Relaxed crystal structures

BaMg(CO3)2 (R-3), relaxed in PBEsol:
{"group": "R-3", "cell": {"a": 5.016, "c": 16.705}, "sites": [["Ba", "3a", 0, 0, 0], ["Mg", "3b", 0, 0, 0.5], ["C", "6c", 0, 0, 0.2394], ["O", "18f", 0.1896, -0.1025, 0.2414]]}

Tl2Mg(CO3)2 (R-3m), relaxed in r2SCAN:
{"group": "R-3m", "cell": {"a": 5.107, "c": 20.67}, "sites": [["Tl", "6c", 0, 0, 0.2175], ["Mg", "3a", 0, 0, 0], ["C", "6c", 0, 0, 0.3914], ["O", "18h", 0.1452, 0.8548, 0.607]]}

Rb2Mg(CO3)2 (R-3m), relaxed in r2SCAN:
{"group": "R-3m", "cell": {"a": 5.227, "c": 18.294}, "sites": [["Rb", "6c", 0, 0, 0.2095], ["Mg", "3a", 0, 0, 0], ["C", "6c", 0, 0, 0.3982], ["O", "18h", 0.1425, 0.8575, 0.6003]]}

RaMg(CO3)2 (R-3m), relaxed in r2SCAN:
{"group": "R-3m", "cell": {"a": 5.075, "c": 16.908}, "sites": [["Ra", "3a", 0, 0, 0], ["Mg", "3b", 0, 0, 0.5], ["C", "6c", 0, 0, 0.2382], ["O", "18h", 0.1461, 0.8539, 0.2404]]}

Cs2Mg(CO3)2 (R-3m), relaxed in r2SCAN:
{"group": "R-3m", "cell": {"a": 5.25, "c": 21.926}, "sites": [["Cs", "6c", 0, 0, 0.219], ["Mg", "3a", 0, 0, 0], ["C", "6c", 0, 0, 0.3864], ["O", "18h", 0.1419, 0.8581, 0.6121]]}
